Relaxed surfaces of Pt4Cu3Sb (I4/mmm)

Miller indices refer to the conventional cell with roughly a = 4.1 Å, c = 14.5 Å. A slab's termination, or an adsorbate's site, needn't be the most stable one. Unless it was free, the lattice is the bulk crystal's, which may come from another functional.

A (001) slab (12 Cu, 16 Pt and 4 Sb atoms), relaxed in RPBE:
32
Lattice="5.7761 0 0 0 5.7761 0 0 0 28.9242" pbc="T T F"
Sb 2.888 0 7.389
Cu 0 0 7.539
Pt 1.43 1.525 9.058
Pt 4.346 1.525 9.058
Pt 1.43 4.251 9.058
Pt 4.346 4.251 9.058
Cu 0 0 10.745
Cu 2.888 0 10.79
Cu 2.888 2.888 10.804
Cu 0 2.888 10.852
Pt 1.445 1.432 12.58
Pt 4.331 1.432 12.58
Pt 1.445 4.344 12.58
Pt 4.331 4.344 12.58
Sb 2.888 2.888 14.45
Sb 0 0 14.474
Cu 2.888 0 14.464
Cu 0 2.888 14.46
Pt 1.443 1.456 16.345
Pt 4.333 1.456 16.345
Pt 1.443 4.32 16.345
Pt 4.333 4.32 16.345
Cu 0 0 18.121
Cu 2.888 0 18.072
Cu 0 2.888 18.134
Cu 2.888 2.888 18.179
Pt 1.458 1.363 19.866
Pt 4.318 1.363 19.866
Pt 1.458 4.413 19.866
Pt 4.318 4.413 19.866
Cu 2.888 2.888 21.385
Sb 0 2.888 21.535

A (001) slab with O added as an adsorbate (24 Cu, 1 O, 32 Pt and 8 Sb atoms), relaxed in RPBE with the first 36 atoms held:
65
Lattice="5.7761 5.7761 0 -5.7761 5.7761 0 0 0 28.9242" pbc="T T F"
Sb -2.888 5.776 6.139
Sb 2.888 5.776 6.139
Cu 0 0 6.289
Cu 0 5.776 6.289
Pt -1.43 1.525 7.808
Pt 1.43 1.525 7.808
Pt -1.43 4.251 7.808
Pt 1.43 4.251 7.808
Pt -1.43 7.301 7.808
Pt 1.43 7.301 7.808
Pt -1.43 10.027 7.808
Pt 1.43 10.027 7.808
Cu 0 0 9.495
Cu -2.888 5.776 9.54
Cu 0 5.776 9.495
Cu 2.888 5.776 9.54
Cu -2.888 2.888 9.554
Cu 0 2.888 9.602
Cu 2.888 2.888 9.554
Cu 0 8.664 9.602
Pt -4.331 4.344 11.33
Pt -1.445 4.344 11.33
Pt 1.445 4.344 11.33
Pt 4.331 4.344 11.33
Pt -4.331 7.208 11.33
Pt -1.445 7.208 11.33
Pt 1.445 7.208 11.33
Pt 4.331 7.208 11.33
Sb 0 0 13.224
Sb -2.888 2.888 13.2
Cu 0 2.888 13.21
Sb 2.888 2.888 13.2
Cu -2.888 5.776 13.214
Sb 0 5.776 13.224
Cu 2.888 5.776 13.214
Cu 0 8.664 13.21
Pt -1.443 1.452 15.101
Pt 1.443 1.457 15.106
Pt -1.443 4.324 15.101
Pt 1.443 4.319 15.106
Pt -1.447 7.234 15.096
Pt 1.437 7.234 15.085
Pt -1.447 10.095 15.096
Pt 1.437 10.095 15.085
Cu -2.898 5.765 16.823
Cu 2.878 5.787 16.823
Cu 0.029 2.888 16.884
Cu 0 5.808 16.875
Cu -2.884 8.664 16.949
Cu -0.008 8.664 16.899
Cu 2.872 8.664 16.901
Cu 0 11.52 16.875
Pt -4.304 4.353 18.644
Pt -1.448 4.379 18.565
Pt 4.306 4.426 18.64
Pt 1.472 4.479 18.613
Pt -4.304 7.074 18.613
Pt -1.47 7.127 18.64
Pt 1.472 7.199 18.644
Pt 4.328 7.173 18.565
Cu 2.831 2.888 20.122
Cu -2.885 2.888 20.319
Sb -0.003 2.888 20.26
Sb -0.033 8.664 20.305
O -1.46 2.888 21.592

A (001) slab with O added as an adsorbate (24 Cu, 1 O, 32 Pt and 8 Sb atoms), relaxed in RPBE with the first 36 atoms held:
65
Lattice="5.7761 5.7761 0 -5.7761 5.7761 0 0 0 28.9242" pbc="T T F"
Sb -2.888 5.776 6.139
Sb 2.888 5.776 6.139
Cu 0 0 6.289
Cu 0 5.776 6.289
Pt -1.43 1.525 7.808
Pt 1.43 1.525 7.808
Pt -1.43 4.251 7.808
Pt 1.43 4.251 7.808
Pt -1.43 7.301 7.808
Pt 1.43 7.301 7.808
Pt -1.43 10.027 7.808
Pt 1.43 10.027 7.808
Cu 0 0 9.495
Cu -2.888 5.776 9.54
Cu 0 5.776 9.495
Cu 2.888 5.776 9.54
Cu -2.888 2.888 9.554
Cu 0 2.888 9.602
Cu 2.888 2.888 9.554
Cu 0 8.664 9.602
Pt -4.331 4.344 11.33
Pt -1.445 4.344 11.33
Pt 1.445 4.344 11.33
Pt 4.331 4.344 11.33
Pt -4.331 7.208 11.33
Pt -1.445 7.208 11.33
Pt 1.445 7.208 11.33
Pt 4.331 7.208 11.33
Sb 0 0 13.224
Sb -2.888 2.888 13.2
Cu 0 2.888 13.21
Sb 2.888 2.888 13.2
Cu -2.888 5.776 13.214
Sb 0 5.776 13.224
Cu 2.888 5.776 13.214
Cu 0 8.664 13.21
Pt -1.444 1.45 15.102
Pt 1.439 1.463 15.095
Pt -1.443 4.317 15.094
Pt 1.449 4.327 15.09
Pt -1.448 7.227 15.109
Pt 1.446 7.229 15.098
Pt -1.443 10.096 15.096
Pt 1.441 10.088 15.1
Cu -2.931 5.742 16.807
Cu -0.008 2.893 16.87
Cu 2.89 2.934 16.914
Cu 0.028 5.78 16.855
Cu 2.899 5.779 16.858
Cu 0.02 8.678 16.898
Cu 2.867 8.653 16.947
Cu -0.003 11.528 16.871
Pt -1.494 7.138 18.528
Pt -1.422 4.404 18.563
Pt 1.467 4.437 18.631
Pt -4.309 4.472 18.644
Pt 4.307 7.117 18.635
Pt -4.336 7.196 18.56
Pt 1.415 7.169 18.668
Pt -1.404 10.139 18.685
Cu -2.913 8.636 20.132
Cu -2.798 2.867 20.175
Sb 0.004 2.888 20.28
Sb -0.112 8.503 20.439
O 1.539 9.711 20.831

A (001) slab with O added as an adsorbate (24 Cu, 1 O, 32 Pt and 8 Sb atoms), relaxed in RPBE with the first 36 atoms held:
65
Lattice="5.7761 5.7761 0 -5.7761 5.7761 0 0 0 28.9242" pbc="T T F"
Sb -2.888 5.776 6.139
Sb 2.888 5.776 6.139
Cu 0 0 6.289
Cu 0 5.776 6.289
Pt -1.43 1.525 7.808
Pt 1.43 1.525 7.808
Pt -1.43 4.251 7.808
Pt 1.43 4.251 7.808
Pt -1.43 7.301 7.808
Pt 1.43 7.301 7.808
Pt -1.43 10.027 7.808
Pt 1.43 10.027 7.808
Cu 0 0 9.495
Cu -2.888 5.776 9.54
Cu 0 5.776 9.495
Cu 2.888 5.776 9.54
Cu -2.888 2.888 9.554
Cu 0 2.888 9.602
Cu 2.888 2.888 9.554
Cu 0 8.664 9.602
Pt -4.331 4.344 11.33
Pt -1.445 4.344 11.33
Pt 1.445 4.344 11.33
Pt 4.331 4.344 11.33
Pt -4.331 7.208 11.33
Pt -1.445 7.208 11.33
Pt 1.445 7.208 11.33
Pt 4.331 7.208 11.33
Sb 0 0 13.224
Sb -2.888 2.888 13.2
Cu 0 2.888 13.21
Sb 2.888 2.888 13.2
Cu -2.888 5.776 13.214
Sb 0 5.776 13.224
Cu 2.888 5.776 13.214
Cu 0 8.664 13.21
Pt -1.443 1.456 15.103
Pt 1.443 1.456 15.103
Pt -1.443 4.319 15.103
Pt 1.443 4.319 15.103
Pt -1.445 7.231 15.089
Pt 1.445 7.231 15.089
Pt -1.445 10.097 15.089
Pt 1.445 10.097 15.089
Cu -2.888 5.775 16.823
Cu 2.888 5.775 16.823
Cu 0 2.887 16.894
Cu 0 5.778 16.86
Cu -2.879 8.663 16.926
Cu 0 8.663 16.865
Cu 2.879 8.663 16.926
Cu 0 11.548 16.859
Pt -4.334 4.408 18.602
Pt -1.471 4.419 18.614
Pt 1.471 4.419 18.614
Pt 4.334 4.408 18.602
Pt -4.305 7.13 18.613
Pt -1.442 7.141 18.603
Pt 1.442 7.141 18.603
Pt 4.305 7.13 18.613
Cu -2.871 8.663 20.124
Cu 2.871 8.663 20.124
Sb 0 2.885 20.239
Sb 0 8.663 20.289
O 0 2.875 22.099

A (001) slab with CO added as an adsorbate (1 C, 24 Cu, 1 O, 32 Pt and 8 Sb atoms), relaxed in RPBE with the first 36 atoms held:
66
Lattice="5.7761 5.7761 0 -5.7761 5.7761 0 0 0 28.9242" pbc="T T F"
Sb -2.888 5.776 6.139
Sb 2.888 5.776 6.139
Cu 0 0 6.289
Cu 0 5.776 6.289
Pt -1.43 1.525 7.808
Pt 1.43 1.525 7.808
Pt -1.43 4.251 7.808
Pt 1.43 4.251 7.808
Pt -1.43 7.301 7.808
Pt 1.43 7.301 7.808
Pt -1.43 10.027 7.808
Pt 1.43 10.027 7.808
Cu 0 0 9.495
Cu -2.888 5.776 9.54
Cu 0 5.776 9.495
Cu 2.888 5.776 9.54
Cu -2.888 2.888 9.554
Cu 0 2.888 9.602
Cu 2.888 2.888 9.554
Cu 0 8.664 9.602
Pt -4.331 4.344 11.33
Pt -1.445 4.344 11.33
Pt 1.445 4.344 11.33
Pt 4.331 4.344 11.33
Pt -4.331 7.208 11.33
Pt -1.445 7.208 11.33
Pt 1.445 7.208 11.33
Pt 4.331 7.208 11.33
Sb 0 0 13.224
Sb -2.888 2.888 13.2
Cu 0 2.888 13.21
Sb 2.888 2.888 13.2
Cu -2.888 5.776 13.214
Sb 0 5.776 13.224
Cu 2.888 5.776 13.214
Cu 0 8.664 13.21
Pt -1.444 1.45 15.087
Pt -4.32 4.323 15.112
Pt -1.437 4.319 15.102
Pt 1.441 4.322 15.098
Pt -4.32 7.229 15.112
Pt -1.437 7.233 15.101
Pt 1.441 7.23 15.098
Pt -1.444 10.102 15.087
Cu -2.824 5.776 16.834
Cu 2.881 5.776 16.827
Cu -2.86 2.88 16.918
Cu -0.027 2.896 16.875
Cu -0.03 5.776 16.882
Cu 5.768 5.776 16.855
Cu -2.86 8.671 16.918
Cu -0.027 8.656 16.875
Pt -4.31 4.398 18.551
Pt 1.432 4.395 18.586
Pt 4.324 4.406 18.604
Pt 4.325 7.146 18.605
Pt -4.31 7.153 18.552
Pt 1.432 7.156 18.587
Pt -1.451 4.371 18.762
Pt -1.451 7.182 18.763
Cu 2.846 2.985 20.16
C -1.621 5.776 20.192
Cu 2.846 8.568 20.16
Sb 0.08 2.736 20.34
Sb 0.08 8.819 20.34
O -1.735 5.777 21.375

A (001) slab with CO added as an adsorbate (1 C, 24 Cu, 1 O, 32 Pt and 8 Sb atoms), relaxed in RPBE with the first 36 atoms held:
66
Lattice="5.7761 5.7761 0 -5.7761 5.7761 0 0 0 28.9242" pbc="T T F"
Sb -2.888 5.776 6.139
Sb 2.888 5.776 6.139
Cu 0 0 6.289
Cu 0 5.776 6.289
Pt -1.43 1.525 7.808
Pt 1.43 1.525 7.808
Pt -1.43 4.251 7.808
Pt 1.43 4.251 7.808
Pt -1.43 7.301 7.808
Pt 1.43 7.301 7.808
Pt -1.43 10.027 7.808
Pt 1.43 10.027 7.808
Cu 0 0 9.495
Cu -2.888 5.776 9.54
Cu 0 5.776 9.495
Cu 2.888 5.776 9.54
Cu -2.888 2.888 9.554
Cu 0 2.888 9.602
Cu 2.888 2.888 9.554
Cu 0 8.664 9.602
Pt -4.331 4.344 11.33
Pt -1.445 4.344 11.33
Pt 1.445 4.344 11.33
Pt 4.331 4.344 11.33
Pt -4.331 7.208 11.33
Pt -1.445 7.208 11.33
Pt 1.445 7.208 11.33
Pt 4.331 7.208 11.33
Sb 0 0 13.224
Sb -2.888 2.888 13.2
Cu 0 2.888 13.21
Sb 2.888 2.888 13.2
Cu -2.888 5.776 13.214
Sb 0 5.776 13.224
Cu 2.888 5.776 13.214
Cu 0 8.664 13.21
Pt -1.447 1.454 15.103
Pt 1.437 1.46 15.087
Pt -1.447 4.322 15.103
Pt 1.437 4.316 15.087
Pt -1.437 7.236 15.087
Pt 1.447 7.23 15.103
Pt -1.437 10.092 15.087
Pt 1.447 10.098 15.103
Cu 2.888 5.733 16.819
Cu -2.888 5.819 16.819
Cu 0 0 16.873
Cu -2.888 2.888 16.94
Cu -0.009 2.888 16.891
Cu 2.888 2.888 16.906
Cu 0 5.776 16.873
Cu 0.009 8.664 16.891
Pt 1.472 4.36 18.635
Pt 4.304 4.36 18.635
Pt -4.309 4.459 18.601
Pt -1.467 4.459 18.601
Pt 1.467 7.093 18.601
Pt 4.309 7.093 18.601
Pt -4.304 7.192 18.635
Pt -1.472 7.192 18.635
Cu -2.888 2.888 20.083
Sb -0.087 2.888 20.264
Sb 0.087 8.664 20.264
Cu 2.888 2.888 20.371
C 2.887 2.888 22.216
O 2.886 2.888 23.367

A (001) slab (6 Cu, 8 Pt and 2 Sb atoms), relaxed in r2SCAN with the first 8 atoms held:
16
Lattice="4.0194 0 0 0 4.0194 0 0 0 26.7766" pbc="T T F"
Pt 2.01 0 10.596
Pt 0 2.01 10.596
Sb 0 0 12.458
Cu 2.01 2.01 12.458
Pt 2.01 0 14.319
Pt 0 2.01 14.319
Cu 2.01 2.01 16.03
Cu 0 0 16.064
Pt 2.01 0 7.211
Pt 0 2.01 7.211
Cu 0 0 8.826
Cu 2.01 2.01 8.85
Pt 2.01 0 17.764
Pt 0 2.01 17.764
Cu 0 0 19.411
Sb 2.01 2.01 19.684

A (114) slab (15 Cu, 20 Pt and 5 Sb atoms), relaxed in r2SCAN:
40
Lattice="5.6843 0 0 2.8421 9.157 0 0 0 23.2759" pbc="T T F"
Sb 2.842 4.109 6.974
Cu 5.684 4.11 7.129
Pt 1.43 1.72 7.217
Pt 4.254 1.72 7.217
Cu 2.842 8.58 7.157
Cu 5.684 8.604 7.181
Pt 4.288 6.393 7.367
Pt 7.081 6.393 7.367
Cu 2.842 2.102 9.413
Sb 5.684 2.111 9.371
Pt 1.44 4.407 9.415
Pt 4.244 4.407 9.415
Pt 4.26 8.892 9.373
Pt 7.108 8.892 9.373
Cu 5.684 6.633 9.497
Cu 2.842 6.67 9.505
Sb 2.842 0.336 11.638
Cu 5.684 0.336 11.638
Pt 1.42 2.668 11.634
Pt 4.264 2.668 11.634
Cu 2.842 4.908 11.636
Cu 5.684 4.92 11.64
Pt 4.262 7.16 11.642
Pt 7.106 7.16 11.642
Cu 2.842 3.195 13.779
Cu 5.684 3.158 13.771
Pt 1.418 0.936 13.903
Pt 4.266 0.936 13.903
Pt 4.282 5.421 13.861
Pt 7.086 5.421 13.861
Sb 2.842 7.717 13.905
Cu 5.684 7.726 13.863
Pt 1.446 3.435 15.909
Pt 4.239 3.435 15.909
Cu 2.842 1.224 16.095
Cu 5.684 1.248 16.119
Cu 2.842 5.718 16.147
Pt 4.272 8.108 16.058
Pt 7.096 8.108 16.058
Sb 5.684 5.719 16.302

A (116) slab (36 Cu, 48 Pt and 12 Sb atoms), relaxed in r2SCAN:
96
Lattice="5.6843 0 0 0 22.2925 0 0 0 25.2634" pbc="T T F"
Sb 0 5.307 7.164
Cu 2.842 16.31 7.461
Pt 1.474 7.268 8.005
Pt 4.211 7.268 8.005
Cu 0 9.379 8.027
Pt 1.375 18.269 8
Pt 4.309 18.269 8
Cu 2.842 9.433 8.076
Cu 0 20.409 8.083
Cu 2.842 20.37 8.139
Pt 1.422 0.247 8.51
Pt 4.263 0.247 8.51
Pt 1.407 11.532 8.497
Pt 4.277 11.532 8.497
Sb 2.842 13.803 8.605
Cu 0 2.506 8.836
Sb 2.842 2.51 8.791
Cu 0 13.755 8.825
Pt 1.416 4.691 9.379
Pt 4.269 4.691 9.379
Pt 1.363 15.876 9.499
Pt 4.321 15.876 9.499
Cu 2.842 6.793 10.079
Cu 0 6.855 10.084
Cu 0 18.019 10.124
Cu 2.842 17.994 10.061
Pt 1.421 9.093 10.291
Pt 4.264 9.093 10.291
Pt 1.415 20.244 10.365
Pt 4.27 20.244 10.365
Sb 0 0.289 10.723
Cu 2.842 0.278 10.749
Sb 0 11.424 10.71
Cu 2.842 11.423 10.711
Pt 1.434 2.576 11.245
Pt 4.251 2.576 11.245
Pt 1.444 13.696 11.184
Pt 4.24 13.696 11.184
Cu 0 4.734 11.698
Cu 2.842 4.75 11.736
Cu 0 15.855 11.795
Cu 2.842 15.867 11.781
Pt 1.421 6.941 12.246
Pt 4.264 6.941 12.246
Pt 1.434 18.078 12.269
Pt 4.25 18.078 12.269
Sb 2.842 9.248 12.602
Cu 0 9.257 12.587
Cu 0 20.385 12.676
Sb 2.842 20.393 12.662
Pt 1.421 0.408 13.018
Pt 4.264 0.408 13.018
Pt 1.434 11.564 12.995
Pt 4.25 11.564 12.995
Cu 2.842 2.599 13.528
Cu 0 13.787 13.468
Cu 2.842 13.775 13.482
Cu 0 2.615 13.565
Pt 1.434 4.773 14.018
Pt 4.251 4.773 14.018
Pt 1.444 15.946 14.08
Pt 4.24 15.946 14.08
Sb 0 7.06 14.54
Cu 2.842 7.071 14.514
Sb 0 18.217 14.553
Cu 2.842 18.219 14.553
Pt 1.415 9.398 14.898
Pt 4.27 9.398 14.898
Pt 1.421 20.549 14.972
Pt 4.264 20.549 14.972
Cu 0 11.623 15.14
Cu 0 0.494 15.179
Cu 2.842 0.556 15.184
Cu 2.842 11.648 15.202
Pt 1.363 13.766 15.764
Pt 4.321 13.766 15.764
Pt 1.416 2.658 15.885
Pt 4.269 2.658 15.885
Cu 0 4.843 16.427
Cu 0 15.887 16.438
Sb 2.842 4.84 16.473
Sb 2.842 15.839 16.659
Pt 1.422 7.102 16.754
Pt 4.263 7.102 16.754
Pt 1.407 18.11 16.767
Pt 4.277 18.11 16.767
Cu 2.842 9.272 17.124
Cu 0 9.233 17.181
Cu 2.842 20.209 17.187
Cu 0 20.263 17.236
Pt 1.474 0.081 17.258
Pt 4.211 0.081 17.258
Pt 1.375 11.373 17.263
Pt 4.309 11.373 17.263
Cu 2.842 13.331 17.802
Sb 0 2.042 18.099
